Relaxed structures from a DFT study of interstitial Mg at the 90° Shockley partial in Si (Fd-3m)

They can include metastable forms and reference structures, such as a clean host or a free molecule. Learned potentials proposed many of the starting structures, and made any amorphous part.

The defect in the dipole's cell (MgSi576, charge +2), relaxed in r2SCAN:
577
Lattice="18.8602 -18.9094 0.0129 21.0645 18.9094 -0.0214 0 0 15.3992" pbc="T T T"
Si 19.646 -16.15 0.019
Si 21.833 -15.347 0.019
Si 15.078 -12.991 0.014
Si 21.74 -12.99 0.014
Si 17.3 -12.2 0.017
Si 23.925 -12.162 0.013
Si 10.55 -9.854 0.015
Si 17.262 -9.836 0.013
Si 23.898 -9.82 0.009
Si 19.487 -9.055 0.012
Si 19.51 -6.696 0.012
Si 26.124 -6.702 0.001
Si 8.26 -5.882 0.009
Si 15.069 -5.896 0.005
Si 21.738 -5.913 0.009
Si 28.34 -5.945 0.023
Si 21.825 -3.557 0.01
Si 28.387 -3.599 0.035
Si 15.163 -3.53 0.004
Si 3.684 -2.757 0.02
Si 17.436 -2.757 0.005
Si 24.063 -2.791 0.003
Si 17.728 -0.407 0.014
Si 1.089 0.397 0.03
Si 19.965 0.4 -0.005
Si 20.249 2.748 0.006
Si 34.041 2.709 0.019
Si 7.34 2.791 0.002
Si 13.741 2.895 0.017
Si 15.95 3.606 0.007
Si 22.496 3.55 0.005
Si 36.248 3.556 0.005
Si 16.012 5.941 0.01
Si 22.609 5.907 0.004
Si 29.356 5.904 0.013
Si 18.222 6.711 0.003
Si 24.852 6.684 0.006
Si 31.626 6.652 -0.002
Si 11.643 9.061 -0.009
Si 18.248 9.057 0.005
Si 24.89 9.05 0.003
Si 13.849 9.822 0.026
Si 20.455 9.849 -0.001
Si 27.125 9.832 0.013
Si 20.425 12.204 -0.003
Si 27.104 12.208 0.001
Si 16.027 12.931 -0.009
Si 22.633 12.994 -0.005
Si 22.542 15.353 -0.007
Si 18.119 16.129 -0.009
Si 30.607 -2.885 0.148
Si 3.354 -0.398 0.081
Si 7.631 0.428 0.072
Si 29.342 3.508 0.052
Si 13.831 12.155 0.058
Si 13.346 0.614 0.263
Si 31.221 -0.669 0.672
Si 11.133 0.617 1.255
Si 33.411 -0.606 1.681
Si 11.718 -3.423 1.806
Si 10.577 2.868 1.76
Si 16.336 -16.144 1.945
Si 18.535 -15.342 1.945
Si 18.427 -12.986 1.939
Si 25.025 -12.959 1.923
Si 13.905 -12.252 1.938
Si 20.634 -12.197 1.937
Si 13.894 -9.86 1.93
Si 20.597 -9.842 1.934
Si 27.186 -9.82 1.908
Si 16.134 -9.062 1.94
Si 29.405 -9.099 1.927
Si 9.433 -9.038 1.944
Si 22.806 -9.044 1.935
Si 29.402 -6.779 1.936
Si 16.162 -6.686 1.942
Si 22.829 -6.694 1.934
Si 9.435 -6.633 1.93
Si 18.409 -5.91 1.939
Si 25.047 -5.917 1.927
Si 11.687 -5.822 1.869
Si 25.13 -3.564 1.934
Si 4.837 -3.534 1.949
Si 18.507 -3.546 1.942
Si 33.761 -2.907 1.932
Si 20.758 -2.757 1.935
Si 14.054 -2.701 1.909
Si 21.017 -0.405 1.919
Si 27.592 -0.443 1.901
Si 23.281 0.399 1.892
Si 37.727 0.406 1.922
Si 23.601 2.746 1.919
Si 4.078 2.76 1.935
Si 16.961 2.756 1.938
Si 32.758 3.392 1.929
Si 19.186 3.548 1.935
Si 25.894 3.503 1.944
Si 6.228 3.608 1.905
Si 12.71 3.731 1.922
Si 32.727 5.807 1.923
Si 19.292 5.903 1.93
Si 25.979 5.879 1.921
Si 12.733 6.038 1.932
Si 14.947 6.739 1.935
Si 21.515 6.7 1.929
Si 8.342 6.766 1.863
Si 28.267 9.04 1.937
Si 14.953 9.066 1.947
Si 21.553 9.059 1.927
Si 17.153 9.845 1.931
Si 23.778 9.848 1.926
Si 17.123 12.187 1.931
Si 23.757 12.212 1.924
Si 19.314 12.986 1.924
Si 25.98 13.009 1.926
Si 19.221 15.335 1.918
Si 21.404 16.142 1.917
Si 21.095 18.501 1.929
Si 31.595 -6.018 2.021
Si 27.353 -2.805 1.957
Si 7.059 -2.706 1.956
Si 14.524 -0.372 2.01
Si 4.483 0.414 2.001
Si 16.741 0.403 1.962
Si 30.406 2.649 2.037
Si 28.24 6.639 1.972
Si 31.584 -3.692 2.094
Si 6.795 -0.339 2.107
Si 29.854 0.307 2.359
Si 11.232 -0.341 3.462
Si 34.276 0.347 3.704
Si 9.468 3.684 3.695
Si 26.088 -9.074 3.84
Si 12.778 -9.03 3.847
Si 12.791 -6.63 3.825
Si 10.659 -2.648 3.754
Si 24.287 -0.411 3.828
Si 36.585 -0.42 3.789
Si 1.111 0.406 3.849
Si 26.503 0.383 3.791
Si 33.997 2.709 3.836
Si 13.682 2.784 3.828
Si 22.513 3.545 3.85
Si 36.221 3.537 3.837
Si 22.622 5.908 3.848
Si 9.449 6.008 3.765
Si 24.868 6.688 3.848
Si 24.909 9.063 3.845
Si 20.416 12.193 3.849
Si 27.148 12.255 3.846
Si 22.623 12.984 3.847
Si 22.524 15.34 3.842
Si 18.117 16.143 3.84
Si 19.653 -16.146 3.871
Si 21.837 -15.342 3.871
Si 15.07 -13.007 3.859
Si 21.736 -12.992 3.863
Si 17.293 -12.211 3.861
Si 23.928 -12.195 3.858
Si 10.549 -9.867 3.863
Si 23.889 -9.853 3.857
Si 17.263 -9.848 3.859
Si 19.488 -9.061 3.859
Si 19.517 -6.702 3.857
Si 26.089 -6.747 3.853
Si 28.304 -6.047 3.855
Si 15.052 -5.87 3.865
Si 21.742 -5.908 3.857
Si 8.323 -5.802 3.864
Si 28.327 -3.74 3.87
Si 21.84 -3.554 3.854
Si 34.826 -3.616 3.888
Si 15.122 -3.493 3.87
Si 8.311 -3.387 3.854
Si 3.659 -2.767 3.865
Si 24.067 -2.764 3.853
Si 17.415 -2.743 3.869
Si 3.341 -0.406 3.872
Si 17.712 -0.394 3.924
Si 13.428 0.426 3.902
Si 19.98 0.398 3.879
Si 20.263 2.749 3.856
Si 26.982 2.704 3.887
Si 7.295 2.893 3.857
Si 15.898 3.555 3.858
Si 29.361 5.822 3.913
Si 15.99 5.907 3.86
Si 31.612 6.637 3.856
Si 18.204 6.689 3.853
Si 11.641 6.773 3.853
Si 18.237 9.038 3.852
Si 11.637 9.092 3.86
Si 13.855 9.815 3.878
Si 20.444 9.838 3.852
Si 27.148 9.862 3.856
Si 13.844 12.138 3.913
Si 16.022 12.952 3.863
Si 30.465 -2.888 4.028
Si 29.317 3.42 3.982
Si 7.704 0.603 4.124
Si 29.898 -0.652 4.575
Si 9.907 0.608 5.124
Si 27.678 -0.624 5.533
Si 10.444 2.852 5.628
Si 11.708 -3.434 5.739
Si 33.421 -0.438 5.722
Si 37.707 0.397 5.71
Si 8.356 6.747 5.715
Si 21.111 18.508 5.744
Si 16.306 -16.154 5.788
Si 18.513 -15.355 5.793
Si 18.415 -12.997 5.79
Si 25.023 -12.945 5.797
Si 13.945 -12.203 5.783
Si 20.624 -12.208 5.789
Si 20.586 -9.853 5.787
Si 13.916 -9.828 5.77
Si 27.193 -9.829 5.761
Si 22.794 -9.062 5.781
Si 29.397 -9.067 5.795
Si 9.43 -9.046 5.789
Si 16.152 -9.047 5.782
Si 16.178 -6.68 5.778
Si 22.812 -6.717 5.783
Si 29.395 -6.744 5.804
Si 9.435 -6.644 5.785
Si 31.6 -6.006 5.845
Si 18.423 -5.906 5.781
Si 25.022 -5.949 5.777
Si 11.681 -5.831 5.763
Si 4.822 -3.552 5.78
Si 25.08 -3.615 5.781
Si 18.527 -3.548 5.78
Si 27.289 -2.906 5.772
Si 20.776 -2.753 5.781
Si 33.708 -2.798 5.787
Si 7.029 -2.709 5.771
Si 14.015 -2.695 5.819
Si 21.058 -0.404 5.791
Si 4.322 0.408 5.823
Si 16.582 0.409 5.848
Si 23.296 0.405 5.775
Si 4.081 2.772 5.784
Si 16.949 2.75 5.785
Si 23.593 2.754 5.78
Si 19.183 3.541 5.778
Si 25.865 3.533 5.788
Si 32.864 3.514 5.788
Si 6.237 3.63 5.801
Si 12.656 3.585 5.755
Si 12.701 5.93 5.763
Si 19.291 5.899 5.777
Si 25.97 5.898 5.779
Si 32.789 5.886 5.776
Si 14.913 6.697 5.785
Si 21.518 6.69 5.774
Si 28.227 6.664 5.807
Si 14.936 9.036 5.8
Si 21.554 9.05 5.773
Si 28.26 9.05 5.784
Si 17.143 9.815 5.777
Si 23.779 9.835 5.772
Si 17.124 12.156 5.774
Si 23.753 12.199 5.768
Si 19.308 12.986 5.772
Si 25.973 12.993 5.77
Si 19.221 15.342 5.768
Si 21.408 16.145 5.767
Si 31.584 -3.684 5.903
Si 6.529 -0.374 5.884
Si 14.26 -0.333 5.948
Si 30.642 2.68 5.886
Si 31.241 0.378 6.18
Si 9.814 -0.373 7.309
Si 26.762 0.337 7.544
Si 10.408 -2.681 7.596
Si 24.443 -0.414 7.641
Si 34.525 0.373 7.605
Si 9.464 3.676 7.588
Si 9.441 5.999 7.642
Si 19.644 -16.15 7.718
Si 21.832 -15.347 7.719
Si 15.076 -12.994 7.714
Si 21.739 -12.991 7.714
Si 17.297 -12.2 7.716
Si 23.924 -12.162 7.712
Si 10.551 -9.861 7.715
Si 17.262 -9.836 7.712
Si 23.897 -9.821 7.709
Si 12.787 -9.05 7.697
Si 19.488 -9.052 7.711
Si 26.104 -9.041 7.686
Si 12.814 -6.665 7.674
Si 19.516 -6.692 7.712
Si 26.124 -6.701 7.701
Si 8.26 -5.883 7.709
Si 15.069 -5.895 7.705
Si 21.743 -5.904 7.709
Si 28.336 -5.935 7.724
Si 28.382 -3.591 7.732
Si 34.814 -3.638 7.686
Si 8.186 -3.51 7.698
Si 15.165 -3.529 7.704
Si 21.846 -3.546 7.709
Si 3.684 -2.758 7.719
Si 17.438 -2.756 7.705
Si 24.08 -2.755 7.701
Si 17.734 -0.407 7.713
Si 36.733 -0.414 7.664
Si 1.088 0.397 7.73
Si 19.973 0.399 7.694
Si 20.254 2.748 7.706
Si 27.023 2.696 7.667
Si 34.023 2.707 7.713
Si 7.34 2.791 7.701
Si 13.741 2.896 7.716
Si 29.329 3.438 7.739
Si 22.503 3.546 7.704
Si 15.95 3.607 7.707
Si 36.232 3.552 7.704
Si 29.365 5.834 7.717
Si 16.013 5.942 7.709
Si 22.614 5.904 7.703
Si 31.611 6.648 7.697
Si 11.644 6.741 7.683
Si 18.223 6.711 7.703
Si 24.857 6.681 7.705
Si 24.892 9.047 7.702
Si 11.641 9.064 7.692
Si 18.248 9.057 7.704
Si 13.847 9.824 7.726
Si 20.455 9.849 7.698
Si 27.128 9.828 7.71
Si 20.425 12.204 7.696
Si 27.105 12.204 7.699
Si 16.022 12.938 7.689
Si 22.633 12.994 7.694
Si 22.541 15.352 7.692
Si 18.109 16.132 7.69
Si 3.353 -0.399 7.781
Si 7.631 0.428 7.772
Si 13.828 12.157 7.759
Si 30.593 -2.855 7.857
Si 13.346 0.614 7.963
Si 31.139 -0.614 8.363
Si 11.133 0.617 8.954
Si 33.344 -0.611 9.359
Si 11.718 -3.423 9.505
Si 10.577 2.868 9.46
Si 16.331 -16.145 9.64
Si 18.531 -15.343 9.644
Si 18.426 -12.987 9.638
Si 25.024 -12.959 9.623
Si 13.902 -12.252 9.636
Si 20.633 -12.197 9.637
Si 13.894 -9.86 9.628
Si 20.597 -9.842 9.633
Si 27.185 -9.82 9.607
Si 16.134 -9.061 9.639
Si 29.402 -9.096 9.628
Si 9.432 -9.038 9.64
Si 22.805 -9.044 9.635
Si 29.398 -6.776 9.634
Si 16.164 -6.685 9.641
Si 22.83 -6.694 9.632
Si 9.436 -6.634 9.629
Si 18.411 -5.908 9.637
Si 25.046 -5.913 9.626
Si 11.687 -5.822 9.568
Si 25.134 -3.562 9.626
Si 4.837 -3.535 9.648
Si 18.513 -3.545 9.64
Si 33.751 -2.9 9.628
Si 20.763 -2.753 9.63
Si 14.055 -2.7 9.607
Si 21.038 -0.402 9.613
Si 27.608 -0.433 9.584
Si 23.308 0.392 9.561
Si 37.721 0.405 9.61
Si 23.613 2.74 9.616
Si 4.078 2.76 9.633
Si 16.962 2.757 9.636
Si 32.74 3.391 9.627
Si 19.188 3.548 9.632
Si 25.904 3.498 9.607
Si 6.228 3.608 9.605
Si 12.71 3.731 9.621
Si 32.726 5.805 9.617
Si 19.293 5.903 9.628
Si 25.985 5.873 9.618
Si 12.733 6.038 9.631
Si 14.948 6.739 9.634
Si 21.516 6.699 9.626
Si 8.342 6.767 9.562
Si 28.268 9.034 9.634
Si 14.954 9.065 9.645
Si 21.554 9.058 9.626
Si 17.153 9.845 9.629
Si 23.779 9.847 9.624
Si 17.122 12.187 9.625
Si 23.757 12.211 9.623
Si 19.313 12.986 9.622
Si 25.98 13.008 9.624
Si 19.219 15.336 9.612
Si 21.403 16.141 9.615
Si 21.09 18.5 9.625
Si 31.591 -6.015 9.722
Si 27.35 -2.789 9.656
Si 7.059 -2.706 9.655
Si 14.525 -0.372 9.708
Si 4.483 0.414 9.7
Si 16.742 0.403 9.659
Si 30.392 2.652 9.72
Si 28.246 6.635 9.651
Si 31.578 -3.69 9.784
Si 6.795 -0.339 9.807
Si 29.801 0.352 10.009
Si 11.232 -0.341 11.161
Si 34.275 0.34 11.359
Si 9.468 3.683 11.395
Si 26.088 -9.072 11.54
Si 12.778 -9.029 11.545
Si 26.089 -6.744 11.55
Si 12.791 -6.63 11.523
Si 24.067 -2.763 11.545
Si 10.659 -2.648 11.453
Si 24.284 -0.41 11.519
Si 36.586 -0.421 11.481
Si 1.11 0.405 11.544
Si 26.497 0.388 11.463
Si 33.999 2.703 11.519
Si 13.682 2.784 11.527
Si 22.513 3.545 11.538
Si 36.222 3.536 11.536
Si 22.622 5.908 11.546
Si 9.449 6.008 11.464
Si 31.612 6.639 11.548
Si 24.868 6.688 11.538
Si 18.237 9.038 11.55
Si 24.908 9.063 11.544
Si 27.147 9.864 11.549
Si 20.416 12.193 11.547
Si 27.147 12.256 11.545
Si 22.623 12.984 11.545
Si 22.524 15.34 11.54
Si 18.119 16.142 11.537
Si 19.653 -16.146 11.568
Si 21.837 -15.341 11.57
Si 15.07 -13.009 11.556
Si 21.736 -12.991 11.562
Si 17.293 -12.212 11.561
Si 23.928 -12.195 11.557
Si 10.549 -9.865 11.56
Si 23.889 -9.852 11.555
Si 17.263 -9.848 11.558
Si 19.488 -9.061 11.558
Si 19.517 -6.702 11.556
Si 28.304 -6.043 11.557
Si 15.053 -5.87 11.563
Si 21.742 -5.908 11.555
Si 8.323 -5.802 11.562
Si 28.324 -3.733 11.563
Si 21.84 -3.553 11.551
Si 34.831 -3.621 11.57
Si 15.123 -3.493 11.569
Si 8.311 -3.387 11.553
Si 3.659 -2.767 11.563
Si 17.415 -2.743 11.565
Si 3.34 -0.407 11.57
Si 17.712 -0.394 11.62
Si 13.428 0.426 11.6
Si 19.98 0.398 11.566
Si 20.263 2.749 11.554
Si 26.981 2.708 11.567
Si 7.295 2.893 11.556
Si 15.898 3.555 11.557
Si 29.358 5.836 11.605
Si 15.99 5.907 11.559
Si 18.205 6.689 11.552
Si 11.641 6.772 11.552
Si 11.638 9.092 11.558
Si 13.856 9.812 11.577
Si 20.444 9.838 11.55
Si 13.845 12.134 11.606
Si 16.024 12.947 11.56
Si 30.461 -2.883 11.724
Si 29.313 3.438 11.655
Si 7.704 0.603 11.823
Si 29.922 -0.621 12.212
Si 9.907 0.608 12.824
Si 27.661 -0.626 13.205
Si 10.444 2.852 13.328
Si 11.708 -3.433 13.438
Si 33.52 -0.463 13.413
Si 23.269 0.412 13.448
Si 37.711 0.397 13.402
Si 8.357 6.747 13.414
Si 21.114 18.508 13.442
Si 16.311 -16.155 13.484
Si 18.517 -15.354 13.492
Si 18.417 -12.996 13.489
Si 25.023 -12.944 13.496
Si 13.949 -12.205 13.482
Si 20.626 -12.207 13.488
Si 20.587 -9.852 13.486
Si 13.915 -9.829 13.469
Si 27.193 -9.829 13.46
Si 22.795 -9.062 13.48
Si 29.399 -9.069 13.494
Si 9.431 -9.043 13.486
Si 16.151 -9.049 13.481
Si 16.176 -6.681 13.477
Si 22.812 -6.716 13.481
Si 29.398 -6.746 13.5
Si 9.434 -6.642 13.484
Si 31.606 -6.013 13.541
Si 18.421 -5.908 13.48
Si 25.025 -5.949 13.476
Si 11.681 -5.83 13.462
Si 4.821 -3.551 13.48
Si 25.079 -3.612 13.474
Si 18.522 -3.55 13.478
Si 27.295 -2.913 13.48
Si 20.771 -2.756 13.476
Si 33.724 -2.827 13.484
Si 7.029 -2.708 13.47
Si 14.015 -2.695 13.517
Si 21.038 -0.406 13.486
Si 4.321 0.408 13.521
Si 16.582 0.408 13.545
Si 4.082 2.772 13.482
Si 16.949 2.75 13.484
Si 23.582 2.759 13.479
Si 19.182 3.541 13.475
Si 25.854 3.539 13.457
Si 32.897 3.513 13.489
Si 6.238 3.63 13.5
Si 12.657 3.584 13.454
Si 12.701 5.929 13.462
Si 19.29 5.899 13.476
Si 25.962 5.905 13.478
Si 32.789 5.888 13.468
Si 14.913 6.695 13.484
Si 21.517 6.691 13.472
Si 28.215 6.68 13.488
Si 14.937 9.034 13.499
Si 21.553 9.05 13.473
Si 28.257 9.064 13.483
Si 17.144 9.814 13.476
Si 23.778 9.835 13.47
Si 17.126 12.155 13.472
Si 23.752 12.2 13.467
Si 19.31 12.984 13.471
Si 25.973 12.994 13.469
Si 19.224 15.341 13.465
Si 21.411 16.145 13.466
Si 31.59 -3.691 13.586
Si 6.529 -0.374 13.583
Si 14.26 -0.333 13.647
Si 30.656 2.711 13.551
Si 31.345 0.358 13.793
Si 9.814 -0.373 15.008
Mg 29.149 0.838 15.168
Si 10.408 -2.681 15.296
Si 24.318 -0.447 15.345
Si 26.608 0.317 15.267
Si 34.56 0.381 15.312
Si 9.464 3.676 15.287
Si 9.441 5.998 15.341
Si 12.788 -9.05 15.396
Si 26.106 -9.042 15.386
Si 12.813 -6.664 15.374
Si 34.825 -3.644 15.391
Si 8.186 -3.509 15.398
Si 36.76 -0.415 15.367
Si 26.966 2.719 15.371
Si 11.645 6.739 15.383
